Relaxed structures: amorphous La85Hf15 oxide

A learned potential made each cell by melting and quenching, and DFT then relaxed it at 0 K.

A cell of the glass, with its volume free (Hf6La34O63), relaxed in r2SCAN+rVV10:
103
Lattice="11.9976 0 0 0 11.9976 0 0 0 11.9976" pbc="T T T"
O 7.562 6.113 0.445
O 3.294 8.499 0.464
La 4.829 10.354 0.616
La 7.439 1.638 0.717
La 0.793 8.013 0.829
O 2.765 11.734 0.921
La 10.086 10.65 1.011
La 9.901 5.505 1.169
O 11.745 4.093 1.312
O 11.8 0.37 1.371
La 3.675 1.869 1.355
O 5.726 0.32 1.607
O 2.121 5.979 1.585
O 8.85 3.419 1.655
O 5.917 3.189 1.774
O 8.87 0.435 2.183
O 11.844 9.69 2.156
La 10.791 2.179 2.393
O 11.476 6.81 2.466
La 3.688 7.572 2.532
O 5.415 9.175 2.515
La 1.462 11.204 2.928
O 9.033 9.731 3.06
O 2.23 3.033 3.183
La 7.163 4.535 3.202
O 5.623 6.233 3.188
La 0.871 5 3.342
O 8.738 6.465 3.5
O 2.751 9.437 3.559
O 3.567 0.374 3.715
La 5.851 1.153 3.77
La 7.082 8.224 3.759
La 10.836 8.495 3.911
Hf 8.827 11.536 4.072
O 10.816 3.98 4.3
O 10.599 0.639 4.378
O 5.232 3.366 4.508
O 6.845 10.917 4.527
O 2.139 6.639 4.646
La 4.435 10.323 4.93
O 7.936 1.258 4.965
O 0.363 9.864 4.963
La 4.165 5.607 5.075
La 2.815 2.142 5.196
O 8.007 4.103 5.42
O 4.944 7.989 5.35
La 9.549 5.761 5.602
O 9.416 10.624 5.805
La 9.814 2.473 5.853
O 7.661 7.578 6.136
O 5.011 0.743 6.185
O 0.776 1.646 6.164
O 10.976 7.504 6.231
La 1.667 8.372 6.259
O 3.049 4.092 6.441
La 11.755 11.525 6.396
La 6.161 3.334 6.629
O 2.703 10.472 6.599
La 7.168 11.903 6.885
O 5.593 5.625 7.032
Hf 5.773 7.703 7.203
La 9.151 8.942 7.38
O 5.808 9.858 7.362
O 10.268 1.048 7.65
O 10.448 4.267 7.669
O 7.616 2.122 7.93
O 3.839 7.389 8.005
La 3.687 11.759 8.228
La 0.532 2.484 8.332
O 10.946 10.526 8.392
O 4.791 2.76 8.556
La 3.663 4.885 8.585
O 0.865 8.31 8.574
O 8.265 10.807 8.796
La 11.628 6.167 8.906
O 1.75 0.65 8.993
O 6.966 8.093 8.954
O 5.917 0.062 9.103
O 1.362 4.507 9.188
O 10.086 7.943 9.212
Hf 9.793 0.178 9.411
Hf 6.393 10.042 9.499
Hf 6.27 1.997 9.643
La 9.284 3.498 9.634
Hf 11.505 9.324 9.936
O 4.412 10.025 10.017
O 11.042 1.804 10.056
O 7.054 3.904 10.149
La 2.864 8.172 10.096
O 8.287 1.247 10.469
O 10.015 5.425 10.674
O 3.835 5.502 10.841
O 10.769 11.145 10.826
O 0.814 6.798 10.883
La 8.405 7.626 10.899
O 1.172 9.774 10.945
La 1.048 0.323 11.304
O 7.04 9.678 11.349
O 5.388 2.122 11.406
La 1.578 4.62 11.706
O 10.49 8.601 11.747
O 2.163 2.384 11.772
La 5.776 4.732 11.861

A cell of the glass, with its volume free (Hf6La34O63), relaxed in r2SCAN+rVV10:
103
Lattice="11.8954 0 0 0 11.8954 0 0 0 11.8954" pbc="T T T"
O 10.526 4.034 0.11
O 1.404 11.23 0.193
O 3.849 4.769 0.511
O 11.298 7.209 0.479
O 4.153 9.987 0.547
La 9.969 9.739 0.819
La 0.521 5.295 1.149
O 5.501 7.475 1.106
La 11.029 1.955 1.247
O 1.319 3.014 1.159
La 1.931 9.136 1.187
La 7.468 1.189 1.276
Hf 3.311 2.901 1.287
O 5.682 2.915 1.326
O 9.7 0.015 1.59
O 7.241 10.187 1.828
O 3.678 1.06 2.036
La 5.65 5.26 2.017
O 8.016 5.973 2.154
O 9.074 2.631 2.398
O 1.679 6.951 2.38
O 11.815 9.623 2.43
La 4.896 10.94 2.611
O 3.551 3.886 3.04
La 6.936 8.076 2.977
O 11.194 5.347 3.219
O 2.853 10.067 3.339
O 6.443 0.652 3.413
La 11.483 7.652 3.621
La 9.013 4.461 3.71
O 9.116 8.801 3.833
La 8.653 11.351 3.839
La 0.915 11.481 3.8
O 4.651 6.689 3.985
La 5.041 2.373 4.071
O 6.459 4.26 4.237
La 2.318 5.465 4.227
O 5.813 9.712 4.467
O 10.693 0.021 4.613
O 1.565 1.43 5.101
O 7.422 6.864 5.083
O 1.42 7.589 5.238
La 3.603 8.768 5.212
Hf 5.637 5.798 5.542
O 8.109 0.881 5.757
Hf 8.729 8.214 5.831
O 3.886 4.708 5.885
O 1.113 10.373 5.866
O 9.801 3.872 6.024
O 10.678 7.726 5.986
O 4.75 1.388 6.147
O 1.101 4.996 6.24
O 8.428 10.077 6.357
La 6.245 11.33 6.361
La 0.253 2.933 6.484
O 4.095 10.509 6.7
O 4.908 7.138 6.918
Hf 0.529 8.664 6.857
La 10.194 11.757 6.876
La 2.417 0.316 6.965
La 7.93 2.859 7.003
O 6.332 4.592 7.084
O 2.459 8.451 7.513
La 4.445 3.154 7.663
La 10.373 5.717 7.73
La 2.55 6.057 7.704
O 8.408 7.435 7.702
O 0.165 0.805 7.858
O 2.245 2.76 8.037
O 11.117 9.828 7.996
O 0.419 7.154 8.339
O 8.837 1.093 8.549
O 11.512 3.854 8.658
O 6.268 10.818 8.733
O 8.574 4.48 8.789
La 6.604 6.189 8.785
La 4.057 9.476 8.765
O 6.149 1.965 8.85
O 4.256 5.084 9.275
La 9.245 9.013 9.327
O 2.62 11.346 9.272
Hf 7.252 0.395 9.77
O 10.172 6.824 9.862
O 5.424 7.966 9.935
La 9.787 2.85 9.969
La 0.337 11.35 9.961
La 1.37 3.278 10.135
Hf 0.206 7.408 10.435
O 8.496 10.866 10.627
O 1.284 5.635 10.714
O 11.212 9.341 10.718
O 2.097 8.258 10.754
O 11.62 1.581 10.864
La 5.736 3.337 10.872
O 7.85 2.055 11.077
O 6.716 5.364 11.131
O 3.458 2.386 11.156
La 3.887 6.665 11.204
La 3.528 0.062 11.387
O 5.97 0.124 11.407
O 8.44 8.249 11.611
La 6.409 9.445 11.594
La 8.943 5.985 11.833

A cell of the glass, with its volume free (Hf6La34O63), relaxed in r2SCAN+rVV10:
103
Lattice="11.9231 0 0 0 11.9231 0 0 0 11.9231" pbc="T T T"
O 10.197 5.901 0.052
O 10.349 9.899 0.109
O 1.526 6.543 0.397
La 8.141 10.078 0.492
O 0.581 0.164 0.627
La 10.894 3.747 0.61
O 6.171 2.172 0.708
O 0.796 9.311 0.834
O 5.932 5.558 1.058
La 5.12 11.852 1.46
La 8.152 6.065 1.597
O 8.992 0.03 1.921
La 1.693 1.785 1.912
O 4.458 7.672 1.902
O 2.906 10.658 1.94
La 2.19 8.155 2.131
O 6.408 9.817 2.229
La 7.857 2.475 2.304
La 11.272 10.733 2.253
O 0.52 3.616 2.351
O 9.484 4.36 2.535
La 3.923 5.165 2.502
O 3.708 1.233 2.931
O 6.103 3.695 3.153
O 6.419 0.794 3.298
O 1.878 6.178 3.448
O 7.182 6.972 3.532
Hf 5.595 8.326 3.497
O 0.621 0.692 3.642
O 9.749 9.464 3.591
O 1.092 9.339 3.917
La 8.051 11.028 3.936
La 11.706 4.998 4.097
Hf 5.061 2.054 4.235
La 2.66 11.21 4.308
O 3.822 3.717 4.416
O 4.638 6.615 4.389
O 4.064 9.272 4.596
O 6.817 9.285 4.945
La 6.187 4.977 5.104
O 9.952 0.017 5.233
O 10.94 3.018 5.203
O 10.827 7.028 5.366
La 2.47 7.364 5.426
O 6.798 2.525 5.54
La 8.512 7.576 5.458
Hf 11.654 1.148 5.582
La 11.344 9.471 5.571
O 4.195 1.054 5.723
O 8.319 5.246 5.916
O 0.852 11.318 5.979
O 1.151 5.343 6.173
La 9.043 3.253 6.575
La 2.72 3.679 6.562
O 1.236 1.985 6.795
La 5.381 9.328 6.819
O 9.32 9.4 7.035
O 5.021 4.181 7.091
O 0.944 8.324 7.126
O 3.844 7.452 7.305
O 6.972 7.47 7.355
La 8.853 11.747 7.483
O 10.759 1.201 7.555
La 5.707 1.86 7.596
La 11.485 6.47 7.62
O 6.486 11.264 7.826
O 3.55 10.187 8.036
La 1.917 11.827 7.981
O 7.976 1.949 8.339
O 10.162 4.475 8.365
La 5.276 6.032 8.423
O 3.846 0.986 8.72
La 11.92 2.931 8.94
O 2.33 4.077 8.973
La 2.472 8.382 9.073
La 8.153 8.797 9.057
O 9.913 7.318 9.402
O 5.853 8.785 9.538
O 0.864 6.583 9.675
O 1.095 1.146 9.752
La 4.975 10.988 9.82
O 8.955 11.16 9.77
O 5.692 2.774 9.999
La 8.831 5.371 10.097
O 1.091 10.252 10.096
O 3.698 6.552 10.166
O 6.511 5.523 10.316
La 3.167 2.316 10.432
La 7.853 1.54 10.631
La 11.135 11.765 10.601
O 10.229 2.083 10.828
Hf 2.112 5.38 10.806
O 0.934 3.727 11.231
O 3.58 9.439 11.217
La 11.462 7.792 11.352
O 6.574 11.512 11.457
La 5.341 7.599 11.604
O 3.442 0.324 11.657
Hf 5.893 3.986 11.655
O 7.779 7.838 11.773
O 8.053 3.841 11.921
O 3.771 4.204 11.905
Hf 2.122 10.681 11.916

A cell of the glass, with its volume free (Hf6La34O63), relaxed in r2SCAN+rVV10:
103
Lattice="11.9397 0 0 0 11.9397 0 0 0 11.9397" pbc="T T T"
O 5.316 6.149 0.013
Hf 7.344 6.324 0.206
O 9.42 6.354 0.327
La 10.355 0.424 0.423
O 7.23 8.38 0.409
O 0.235 4.467 0.541
O 2.869 0.592 0.562
La 4.397 8.646 0.581
La 9.944 8.614 0.573
La 2.265 2.867 0.732
O 7.64 4.278 0.697
O 2.4 9.813 0.769
La 5.175 0.413 0.904
O 0.22 7.61 0.855
O 4.746 2.93 1.18
O 9.997 2.556 1.574
O 8.562 11.788 1.677
La 7.747 2.189 2.232
La 4.804 5.162 2.265
O 7.15 6.375 2.352
O 3.487 7.173 2.352
La 1.151 6.036 2.534
La 1.735 11.439 2.463
O 1.367 1.807 2.624
O 2.642 4.303 2.618
La 9.441 5.288 2.655
O 5.083 10.095 2.663
O 11.201 11.729 2.696
O 9.473 9.206 2.819
O 5.949 1.002 3.034
La 7.101 8.716 2.975
Hf 9.368 11.188 3.471
O 11.454 4.597 3.662
La 11.372 2.137 3.893
O 8.123 3.901 3.948
O 3.501 0.324 4.089
O 9.067 1.179 4.19
La 3.014 2.536 4.327
O 1.587 9.906 4.293
O 7.411 10.629 4.332
Hf 5.458 11.479 4.32
La 3.391 8.37 4.392
O 4.839 4.99 4.523
O 9.42 6.531 4.544
O 1.029 6.969 4.687
O 5.961 7.832 4.82
La 11.487 8.92 5.124
La 7.123 5.825 5.161
O 1.162 1.469 5.374
O 10.03 10.66 5.357
O 4.419 10.231 5.625
La 11.054 5.473 5.815
O 6.338 0.628 5.915
La 8.366 2.572 5.928
O 10.635 3.176 6.193
La 2.183 11.483 6.176
O 6.457 3.735 6.567
La 3.99 5.253 6.601
O 3.418 2.998 6.663
O 3.411 7.659 6.723
La 8.18 11.158 6.668
O 0.535 9.926 7.039
La 5.579 8.696 7.1
O 11.171 7.416 7.193
O 8.696 5.254 7.259
O 5.988 6.346 7.402
La 5.326 1.591 7.749
O 7.779 9.284 7.834
O 9.298 1.031 7.912
O 3.501 0.179 7.984
La 1.456 8.001 8.026
Hf 7.004 4.755 8.273
La 11.115 2.453 8.438
O 2.185 5.593 8.469
O 6.828 11.891 8.818
O 4.989 4.309 8.87
La 2.697 3.134 8.981
La 9.728 6.785 8.971
O 7.343 2.881 9.09
La 10.94 10.179 9.311
O 10.986 4.698 9.53
O 5.261 8.474 9.458
O 1.058 1.629 9.558
O 1.43 9.963 9.717
Hf 8.169 1.113 9.794
La 4.34 6.424 9.806
O 11.843 7.803 9.962
O 7.485 5.74 10.081
O 4.28 1.812 10.18
O 9.313 8.698 10.187
La 7.112 9.789 10.155
La 3.024 11.656 10.202
O 9.954 2.021 10.474
O 9.145 11.372 10.468
La 0.941 5.731 10.723
O 2.927 4.44 10.975
O 2.628 7.589 10.962
La 5.759 3.404 11.095
O 5.022 10.603 11.368
Hf 1.142 8.908 11.496
O 7.126 1.465 11.566
La 9.945 3.996 11.628
O 11.482 10.266 11.669

A cell of the glass, with its volume free (Hf6La34O63), relaxed in r2SCAN+rVV10:
103
Lattice="12.037 0 0 0 12.037 0 0 0 12.037" pbc="T T T"
O 0.683 0.887 0.06
O 5.174 2.615 0.074
O 10.783 9.347 0.284
O 9.646 4.511 0.433
La 5.614 9.513 0.712
O 0.919 4.024 0.826
La 2.763 11.709 0.765
La 10.66 7.028 0.884
O 5.373 11.989 1.162
O 3.417 9.462 1.539
O 1.008 7.625 1.555
O 7.889 10.172 1.674
O 3.775 4.944 1.852
O 5.966 7.467 1.945
La 0.079 1.817 2.009
La 7.807 0.487 2.111
O 0.967 10.721 2.24
O 10.182 0.278 2.322
O 7.243 3.098 2.335
O 2.638 1.449 2.371
La 4.635 2.73 2.563
La 1.567 5.5 2.602
La 10.687 10.051 2.608
La 9.173 4.646 2.773
O 9.555 7.502 2.827
Hf 1.897 9.032 2.844
Hf 4.832 6.323 3.11
O 11.401 5.299 3.494
O 3.122 7.313 3.539
O 10.293 2.916 3.612
La 7.457 8.759 3.679
O 5.127 4.543 4.082
O 0.207 8.567 4.081
O 0.413 1.657 4.263
O 7.722 0.943 4.442
O 1.764 4.029 4.412
O 2.422 10.072 4.554
O 5.827 10.207 4.614
La 2.343 0.579 4.718
O 5.74 7.259 4.679
O 9.72 10.366 4.672
O 4.666 1.768 4.809
Hf 11.83 3.698 4.82
La 10.099 0.677 4.932
La 7.003 3.206 5.024
O 8.403 5.091 4.959
La 10.317 6.967 5.158
O 8.34 8.2 5.736
La 4.168 8.815 5.661
Hf 0.699 9.563 5.772
O 0.417 11.488 5.928
La 6.034 11.993 5.93
La 3.467 3.926 6.064
O 10.967 2.583 6.279
O 11.57 5.178 6.252
La 6.962 6.513 6.615
O 5.759 4.303 6.747
O 2.35 1.853 6.791
O 11.345 8.465 6.817
O 2.05 8.772 6.961
O 9.967 0.097 7.224
O 7.735 2.583 7.262
O 2.626 5.663 7.29
La 9.334 9.847 7.268
O 4.397 10.809 7.333
O 9.126 6.203 7.504
O 5.184 7.902 7.579
La 0.057 1.058 7.726
La 9.848 4.005 7.663
O 7.381 11.182 7.664
La 0.645 6.631 7.957
Hf 6.362 3.543 8.564
La 3.277 1.58 8.936
La 6.021 9.697 8.889
La 8.547 0.876 9.034
O 4.332 3.683 8.989
O 6.472 5.589 9.027
La 4.145 6.219 8.979
La 2.696 9.925 8.988
O 1.259 11.658 9.037
O 8.09 8.601 9.123
O 10.607 2.172 9.238
O 6.048 1.61 9.405
O 11.097 5.336 9.51
O 1.967 7.68 9.511
O 8.116 3.695 9.73
La 8.641 6.3 9.749
O 9.848 11.013 9.835
O 1.631 2.883 9.97
O 3.896 0.162 10.71
O 4.594 8.764 10.701
La 11.559 3.53 10.862
O 6.633 10.923 10.882
La 11.902 11.14 10.975
O 3.387 5.796 11.097
O 1.826 10.024 11.226
Hf 5.765 0.717 11.304
La 8.697 9.67 11.295
La 3.056 3.749 11.652
O 8.83 7.403 11.72
La 2.57 7.863 11.737
O 7.748 1.338 11.828
La 7.452 3.566 11.968

A cell of the glass, with its volume free (Hf6La34O63), relaxed in r2SCAN+rVV10:
103
Lattice="12.0211 0 0 0 12.0211 0 0 0 12.0211" pbc="T T T"
La 9.499 1.492 0.122
O 0.345 8.123 0.059
O 3.314 8.909 0.184
La 4.065 3.614 0.281
Hf 6.149 0.931 0.504
La 10.574 6.803 0.731
La 8.143 9.926 0.733
La 7.356 4.64 1.018
O 5.106 5.542 1.158
O 10.076 11.44 1.17
O 4.859 11.568 1.315
O 11.281 2.45 1.402
O 2.29 2.96 1.582
O 5.604 2.469 1.81
O 7.427 0.299 1.927
O 11.947 5.252 1.866
La 1.75 8.516 1.859
O 0.657 10.489 1.862
La 0.784 0.86 1.976
O 8.809 3.206 2.102
O 9.768 8.549 2.17
O 7.532 6.363 2.57
O 7.242 9.177 2.919
La 1.947 5.159 3.157
O 3.208 7.237 3.157
La 3.729 2.029 3.442
La 10.706 3.765 3.425
La 10.837 10.275 3.465
La 6.134 11.02 3.472
O 2.268 0.37 3.642
Hf 8.564 7.657 3.628
La 7.477 2.103 3.668
La 5.402 6.202 3.719
O 3.844 4.316 4.099
O 0.84 3.225 4.25
O 9.845 6.172 4.236
O 0.481 8.73 4.154
O 11.268 0.4 4.369
O 6.671 4.215 4.577
O 5.486 1.058 4.721
O 8.211 11.945 4.659
O 9.15 2.805 5.243
O 1.301 6.137 5.218
O 9.463 9.027 5.191
La 2.582 8.236 5.321
O 7.399 7.359 5.356
La 1.172 0.756 5.669
O 4.498 7.084 5.717
O 5.983 10.183 5.794
O 3.111 1.952 5.958
La 8.429 5.024 6.022
La 11.344 7.27 5.961
La 9.666 0.675 6.074
La 4.955 3.492 6.143
O 2.752 10.621 6.24
Hf 7.665 9.264 6.267
La 1.272 4.128 6.44
O 10.961 5.061 6.565
La 4.598 11.969 6.652
O 11.922 2.244 7.347
O 6.384 4.829 7.329
O 1.358 8.45 7.406
O 11.938 11.197 7.376
O 3.502 4.72 7.458
O 8.461 10.767 7.509
La 5.259 6.774 7.779
Hf 1.619 10.373 7.924
O 5.329 1.828 8.046
O 7.164 8.418 8.04
O 2.448 0.317 8.446
O 10.658 7.696 8.408
O 8.691 4.984 8.591
O 1.087 5.264 8.645
La 10.282 9.966 8.727
La 10.856 4.469 8.864
La 0.303 1.141 9.406
Hf 3.848 1.618 9.401
La 6.833 3.761 9.412
Hf 2.906 4.815 9.384
O 4.637 11.347 9.369
O 3.494 6.825 9.452
La 6.714 10.511 9.502
O 2.147 2.793 9.772
La 0.895 7.409 9.792
O 1.067 9.915 9.8
O 4.533 3.619 9.921
La 8.386 7.113 9.858
O 6.281 5.933 10.065
O 10.522 11.82 10.142
O 10.941 2.729 10.55
O 11.47 5.737 10.818
O 9.569 9.027 10.966
O 6.579 8.81 11.063
O 4.435 1.301 11.283
O 7.343 11.745 11.309
O 2.542 5.214 11.418
O 7.252 2.573 11.541
La 4.783 7.211 11.515
La 3.324 11.076 11.521
O 1.285 0.267 11.688
O 8.708 5.912 11.765
La 11.621 10.399 11.76
La 0.501 3.886 11.958
